Relaxed structures: La2Cr2C3

One point defect at a time was put into La2Cr2C3: La vacancy; H interstitial; N interstitial. The perfect cell has 28 atoms. Its lattice was held, and the atoms relaxed.

La2Cr2C3 (C2/m), relaxed in r2SCAN:
{"group": "C2/m", "cell": {"a": 10.343, "b": 3.587, "c": 5.913, "beta": 104.63}, "sites": [["C", "2a", 0, 0, 0], ["C", "4i", 0.1964, 0.5, 0.8056], ["Cr", "4i", 0.1607, 0, 0.9082], ["La", "4i", 0.0965, 0.5, 0.3229]]}

La2Cr2C3 (C2/m), relaxed in PBEsol:
{"group": "C2/m", "cell": {"a": 10.187, "b": 3.669, "c": 5.746, "beta": 104.95}, "sites": [["C", "2a", 0, 0, 0], ["C", "4i", 0.1857, 0.5, 0.8123], ["Cr", "4i", 0.1625, 0, 0.9063], ["La", "4i", 0.0953, 0.5, 0.3212]]}

A neutral La vacancy in La2Cr2C3 (C2/m), 28-atom cell, relaxed in r2SCAN:
27
Lattice="1.5085 3.5868 -5.717 1.5085 -3.5868 -5.717 -10.343 0 -0.0282" pbc="T T T"
C 3.001 0 -11.411
Cr 1.218 0 -10.844
C -4.403 0 -10.532
La -2.057 0 -9.37
La 0.949 -1.777 -7.546
La 0.949 1.777 -7.546
C -6.666 -1.806 -6.887
C -6.666 1.806 -6.887
C -1.285 0 -6.711
Cr -7.045 0 -6.328
Cr -1.84 -1.802 -6.163
Cr -1.84 1.802 -6.163
C -3.639 -1.85 -5.743
C -8.799 0 -5.674
C -3.639 1.85 -5.743
Cr -5.463 -1.783 -5.375
Cr -5.463 1.783 -5.375
Cr -0.246 0 -5.099
C -5.881 0 -4.764
C -0.74 -1.796 -4.566
C -0.74 1.796 -4.566
La -3.189 0 -4.055
La -8.188 -1.836 -3.884
La -8.188 1.836 -3.884
La -5.579 0 -1.838
C -2.873 0 -1.054
Cr -8.582 0 -0.616

A neutral La vacancy in La2Cr2C3 (C2/m), 28-atom cell, relaxed in PBEsol:
27
Lattice="1.4914 3.6692 -5.5488 1.4914 -3.6692 -5.5488 -10.187 0 -0.0172" pbc="T T T"
C 2.968 0 -11.089
Cr 1.202 0 -10.519
C -4.288 0 -10.228
La -2.013 0 -9.079
La 0.936 -1.82 -7.32
La 0.936 1.82 -7.32
C -6.633 -1.839 -6.662
C -6.633 1.839 -6.662
C -1.334 0 -6.473
Cr -6.918 0 -6.145
Cr -1.789 -1.847 -5.977
Cr -1.789 1.847 -5.977
C -3.579 -1.909 -5.552
C -3.579 1.909 -5.552
C -8.661 0 -5.497
Cr -5.395 -1.83 -5.203
Cr -5.395 1.83 -5.203
Cr -0.242 0 -4.927
C -5.732 0 -4.636
C -0.63 -1.839 -4.447
C -0.63 1.839 -4.447
La -3.14 0 -3.94
La -8.066 -1.875 -3.772
La -8.066 1.875 -3.772
La -5.495 0 -1.78
C -2.874 0 -1.021
Cr -8.437 0 -0.618

A neutral H interstitial in La2Cr2C3 (C2/m), 28-atom cell, relaxed in r2SCAN:
29
Lattice="1.5085 3.5868 -5.717 1.5085 -3.5868 -5.717 -10.343 0 -0.0282" pbc="T T T"
Cr 1.196 0.005 -10.99
C -4.565 -0.035 -10.381
La -1.623 0.008 -9.678
La 0.974 -1.793 -7.633
La -4.223 0.01 -7.647
La 0.982 1.793 -7.623
C -6.513 -1.793 -6.91
C -1.354 0.003 -6.913
C -6.529 1.793 -6.907
Cr -1.89 -1.793 -6.336
Cr -7.053 -0.023 -6.319
Cr -1.879 1.793 -6.311
C -3.685 -1.793 -5.823
C 1.489 -0.007 -5.784
C -3.684 1.793 -5.787
Cr -0.313 -0.005 -5.273
Cr -5.489 1.793 -5.284
Cr -5.471 -1.793 -5.181
C -0.854 -1.793 -4.68
C -6.074 0.035 -4.664
C -0.863 1.793 -4.667
La -3.131 -0.008 -3.961
La -8.34 1.793 -3.964
La -8.373 -1.793 -3.948
H -4.777 -1.793 -3.468
La -5.731 -0.01 -1.93
C -2.862 -0.003 -1.196
Cr -8.561 0.023 -0.602
C -0.02 0.007 -0.067

A neutral H interstitial in La2Cr2C3 (C2/m), 28-atom cell, relaxed in PBEsol:
29
Lattice="1.4914 3.6692 -5.5488 1.4914 -3.6692 -5.5488 -10.187 0 -0.0172" pbc="T T T"
Cr 1.164 0.005 -10.648
C -4.358 -0.034 -10.105
La -1.615 0.014 -9.398
La 0.982 -1.835 -7.391
La -4.139 0.016 -7.413
La 0.981 1.835 -7.391
C -6.531 -1.835 -6.651
C -1.437 -0.003 -6.677
C -6.524 1.835 -6.675
Cr -1.841 -1.835 -6.16
Cr -6.919 -0.014 -6.14
Cr -1.823 1.835 -6.146
C -3.631 -1.835 -5.652
C 1.471 -0.003 -5.611
C -3.619 1.835 -5.609
Cr -0.327 -0.005 -5.099
Cr -5.415 1.835 -5.107
Cr -5.405 -1.835 -5.006
C -0.741 -1.835 -4.566
C -5.85 0.034 -4.556
C -0.718 1.835 -4.577
La -8.221 1.835 -3.852
La -8.248 -1.835 -3.833
La -3.106 -0.014 -3.849
H -4.703 -1.835 -3.327
La -5.631 -0.016 -1.864
C -2.929 0.003 -1.128
Cr -8.41 0.014 -0.591
C -0.021 0.003 -0.062

A neutral N interstitial in La2Cr2C3 (C2/m), 28-atom cell, relaxed in r2SCAN:
{"group": "C2/m", "cell": {"a": 11.825, "b": 7.174, "c": 10.343, "beta": 104.63}, "sites": [["C", "4e", 0.25, 0.25, 0], ["C", "4i", 0.1517, 0.5, 0.1992], ["C", "4i", 0.1566, 0, 0.1968], ["C", "4i", 0.2471, 0, 0.4987], ["C", "8j", 0.1515, 0.2436, 0.7028], ["Cr", "4i", 0.1896, 0.5, 0.6532], ["Cr", "4i", 0.2051, 0, 0.6602], ["Cr", "8j", 0.2057, 0.246, 0.1612], ["La", "4i", 0.0883, 0.5, 0.9071], ["La", "4i", 0.0894, 0, 0.9027], ["La", "8j", 0.0864, 0.2528, 0.3981], ["N", "2d", 0, 0.5, 0.5]]}

A neutral N interstitial in La2Cr2C3 (C2/m), 28-atom cell, relaxed in PBEsol:
{"group": "C2/m", "cell": {"a": 11.491, "b": 7.338, "c": 10.187, "beta": 104.95}, "sites": [["C", "4e", 0.25, 0.25, 0], ["C", "4i", 0.154, 0.5, 0.1914], ["C", "4i", 0.1621, 0, 0.1906], ["C", "4i", 0.2462, 0, 0.4976], ["C", "8j", 0.1517, 0.243, 0.6944], ["Cr", "4i", 0.1843, 0.5, 0.6511], ["Cr", "4i", 0.2033, 0, 0.661], ["Cr", "8j", 0.2048, 0.247, 0.1631], ["La", "4i", 0.0894, 0.5, 0.9064], ["La", "4i", 0.0898, 0, 0.9035], ["La", "8j", 0.0871, 0.2528, 0.3988], ["N", "2d", 0, 0.5, 0.5]]}
